Relaxed point defects in Cu2CdSnSe2S2 (C2)

Each is one defect in a periodic cell, named by the atoms that it adds and removes. Nearby atoms may have rearranged, and its site needn't be the most stable one. Unless it was free, the lattice is the bulk crystal's, which may come from another functional.

One interstitial Pd atom (Cd6Cu12PdS12Se12Sn6, charge +2), relaxed in r2SCAN:
49
Lattice="3.6806 -8.5585 5.1123 3.6806 8.5585 5.1123 -5.1536 0 10.2182" pbc="T T T"
S 0.74 -1.475 2.024
Cu 1.338 -0.036 3.646
Se -0.284 1.581 4.506
Cd 3.496 -3.1 5.109
Cd 3.692 8.491 5.134
Cd -2.143 0.071 5.295
Se 1.598 -1.372 5.684
Se 1.661 4.352 5.727
Cu -0.064 -2.921 6.534
Cu -0.054 2.873 6.591
S 4.393 -4.302 7.148
S 4.4 1.356 7.116
S -1.705 -1.505 7.225
Sn 2.408 -5.656 7.658
Sn 2.422 0.005 7.681
Sn 2.441 5.745 7.723
S 0.423 -4.345 8.231
S 0.456 1.377 8.214
Cu -1.266 0.019 8.848
Cu 4.938 2.781 8.799
Cu 4.935 -2.86 8.851
Se 3.215 -1.376 9.691
Se -3.045 1.456 9.657
Se 3.234 4.283 9.663
Cd 1.123 -2.909 10.219
Cd 1.132 2.788 10.233
Se -0.966 -1.398 10.8
Se 5.285 1.446 10.83
Se -0.986 4.277 10.787
Cu -2.739 -2.874 11.597
Cu -2.756 2.837 11.642
Cu 3.522 -0.03 11.712
S 1.824 -4.389 12.195
S 1.817 1.377 12.258
Sn -0.199 0.063 12.73
Sn -0.162 5.856 12.659
Sn -0.178 -5.705 12.792
S -2.215 -4.39 13.221
S 4.072 -1.479 13.348
S -2.149 1.417 13.309
Cu 2.253 -2.998 13.863
Cu 2.331 2.876 13.901
Se 0.373 -1.484 14.697
Se 0.608 4.378 14.677
Pd 2.824 -0.995 15.31
Cd -1.411 2.818 15.326
Se 2.711 1.472 15.861
Cu 0.928 -0.044 16.743
S 1.489 -1.471 18.453

One interstitial Pd atom (Cd6Cu12PdS12Se12Sn6), loosely relaxed in r2SCAN:
49
Lattice="3.6806 -8.5585 5.1123 3.6806 8.5585 5.1123 -5.1536 0 10.2182" pbc="T T T"
S 0.816 -1.514 1.946
Cu 1.212 -0.007 3.636
Se -0.387 1.585 4.692
Cd 3.664 -2.917 5.137
Cd -2.513 -0.017 5.086
Se 1.596 -1.37 5.686
Se 1.617 4.375 5.711
Cu -0.144 -2.859 6.548
Cu -0.063 2.966 6.751
S 4.401 -4.32 7.132
S -1.854 -1.45 7.118
S 4.387 1.387 7.06
Pd 2.488 -8.276 7.593
Sn 2.408 -5.664 7.661
Sn 2.412 0.05 7.658
Sn 2.401 5.853 7.656
S 0.411 -4.326 8.195
S 0.441 1.386 8.264
Cu 4.868 2.988 8.554
Cu 4.944 -2.856 8.786
Cu -1.306 0.003 8.78
Se 3.215 -1.367 9.635
Se -3.05 1.486 9.627
Se 3.203 4.391 9.608
Cd 1.144 -2.908 10.182
Cd 1.181 2.816 10.26
Se 5.186 1.587 10.629
Se -0.923 -1.357 10.774
Se -0.952 4.293 10.822
Cu -2.584 -2.903 11.571
Cu -2.731 2.841 11.648
Cu 3.666 -0.042 11.712
S 1.792 -4.3 12.237
S 1.857 1.358 12.246
Sn -0.169 -5.673 12.753
Sn -0.163 0.064 12.766
Sn -0.164 5.776 12.757
S -2.129 -4.299 13.291
S -2.176 1.373 13.294
S 3.972 -1.551 13.386
Cu 2.378 2.841 13.891
Cu 2.228 -2.92 13.97
Se 0.618 4.317 14.713
Se 0.577 -1.364 14.764
Cd -1.497 2.821 15.286
Se 2.719 1.466 15.894
Cu 0.976 -0.007 16.754
S 1.514 -1.471 18.407
Cd 2.191 -0.001 20.378

One interstitial Pd atom (Cd6Cu12PdS12Se12Sn6, charge -2), loosely relaxed in r2SCAN:
49
Lattice="3.6806 -8.5585 5.1123 3.6806 8.5585 5.1123 -5.1536 0 10.2182" pbc="T T T"
S 0.71 -1.521 2.046
Cu 1.285 -0.004 3.657
Se -0.526 1.404 4.509
Se 1.761 -1.355 5.639
Se 1.527 4.367 5.632
Cu 0.084 -2.937 6.417
Cu -0.183 2.838 6.464
S -1.527 -1.477 6.997
S 4.281 1.547 6.994
S 4.386 -4.374 7.151
Sn 2.407 0.114 7.649
Sn 2.378 5.729 7.628
Sn 2.383 -5.697 7.66
S 0.392 -4.37 8.132
S 0.475 1.518 8.199
S 5.988 -0.998 8.423
Cu -1.219 0.073 8.654
Cu 4.981 2.819 8.741
Cu 4.786 -2.85 8.761
Se 2.902 -1.405 9.639
Se -3.023 1.505 9.579
Se 3.249 4.305 9.573
Cd 0.802 -2.886 10.163
Cd 1.089 8.336 10.25
Cd -5.091 -0.039 10.253
Cd 1.148 2.874 10.32
Se -1.21 -1.327 10.747
Se -0.931 4.32 10.681
Se 5.273 1.474 10.788
Cu -2.81 -3.027 11.641
Cu 3.495 -0.043 11.563
Cu -2.636 2.917 11.586
S 1.753 -4.308 12.068
S 1.799 1.324 12.211
Sn -0.163 -5.673 12.731
Sn -0.203 -0.048 12.785
S 4.081 -1.479 13.236
S -2.199 1.388 13.207
S -2.117 -4.336 13.361
Sn 0.223 6.493 13.652
Cu 2.455 -2.979 13.766
Cu 2.431 2.73 13.849
Se 0.775 -1.439 14.812
Se 0.705 4.122 14.765
Cd -1.551 2.902 15.137
Cd -1.33 -2.925 15.347
Se 2.772 1.422 15.879
Cu 0.91 0.152 16.693
Pd 1.922 -2.399 17.148

One interstitial Pd atom (Cd6Cu12PdS12Se12Sn6, charge -1, atomic moments summing to 0.8 μB), relaxed in r2SCAN:
49
Lattice="3.6806 -8.5585 5.1123 3.6806 8.5585 5.1123 -5.1536 0 10.2182" pbc="T T T"
S 1.087 -1.524 1.894
Cu 1.211 -0.01 3.586
Se -0.405 1.568 4.684
Cd 3.58 -2.941 5.132
Cd 3.652 2.871 5.096
Cd 3.706 8.469 5.146
Se 1.556 -1.352 5.675
Se 1.647 4.413 5.749
Cu -0.167 -2.882 6.507
Cu -0.02 2.987 6.738
S 4.392 -4.311 7.122
S -1.859 -1.453 7.11
S 4.381 1.388 7.061
Pd 2.429 -8.267 7.649
Sn 2.407 -5.66 7.652
Sn 2.412 0.042 7.652
Sn 2.407 6.096 7.66
S 0.424 -4.312 8.189
S 0.444 1.39 8.248
Cu 4.855 2.98 8.574
Cu 4.966 -2.88 8.81
Cu -1.295 -0.001 8.769
Se 3.254 -1.348 9.637
Se -3.043 1.455 9.645
Se 3.192 4.408 9.561
Cd 1.116 8.473 10.146
Cd 1.236 -2.942 10.18
Cd 1.185 2.865 10.217
Se 5.206 1.549 10.631
Se -0.798 -1.359 10.74
Se -0.974 4.301 10.824
Cu -2.412 -2.944 11.566
Cu -2.734 2.841 11.65
Cu 3.619 -0.027 11.751
S 1.787 -4.348 12.245
S 1.825 1.407 12.225
Sn -0.161 -5.733 12.762
Sn -0.169 0.083 12.764
Sn -0.166 5.774 12.761
S -2.111 -4.354 13.288
S -2.159 1.409 13.314
S 3.725 -1.544 13.429
Cu 2.392 2.846 13.884
Cu 2.07 -2.955 13.986
Se 0.649 4.318 14.711
Se 0.457 -1.357 14.79
Se 2.71 1.449 15.885
Cu 0.96 -0.01 16.761
S 1.519 -1.468 18.418

One interstitial Pd atom (Cd6Cu12PdS12Se12Sn6, charge +1, atomic moments summing to 0.9 μB), relaxed in r2SCAN:
49
Lattice="3.6806 -8.5585 5.1123 3.6806 8.5585 5.1123 -5.1536 0 10.2182" pbc="T T T"
S 0.741 -1.481 2.027
Cu 1.342 -0.041 3.653
Se -0.288 1.573 4.5
Cd 3.496 -3.079 5.122
Cd -2.159 0.075 5.288
Se 1.587 -1.366 5.695
Se 1.653 4.339 5.723
Cu -0.077 -2.922 6.538
Cu -0.074 2.866 6.584
S 4.394 -4.307 7.146
S 4.389 1.374 7.115
S -1.708 -1.497 7.228
Sn 2.408 -5.657 7.656
Sn 2.417 0.022 7.681
Sn 2.435 5.749 7.711
S 0.425 -4.351 8.223
S 0.451 1.389 8.223
Cu 4.94 -2.87 8.842
Cu 4.949 2.789 8.8
Cu -1.255 0.013 8.854
Se 3.212 -1.381 9.672
Se -3.045 1.454 9.653
Se 3.232 4.29 9.658
Cd 1.12 -2.909 10.213
Cd 1.146 2.784 10.25
Se -0.97 -1.404 10.806
Se 5.294 1.448 10.821
Se -0.981 4.261 10.8
Cu -2.747 -2.889 11.589
Cu -2.76 2.827 11.644
Cu 3.549 -0.044 11.692
S 1.814 -4.379 12.194
S 1.838 1.357 12.261
Sn -0.17 5.871 12.644
Sn -0.19 0.063 12.734
Sn -0.185 -5.695 12.791
S -2.208 -4.371 13.237
S 4.088 -1.49 13.341
S -2.144 1.406 13.308
Cu 2.265 -3.008 13.877
Cu 2.332 2.871 13.892
Se 0.371 -1.473 14.708
Se 0.61 4.385 14.656
Pd 2.825 -1.004 15.322
Cd -1.407 2.83 15.312
Cd -1.452 8.485 15.357
Se 2.71 1.482 15.873
Cu 0.912 -0.042 16.759
S 1.483 -1.468 18.461
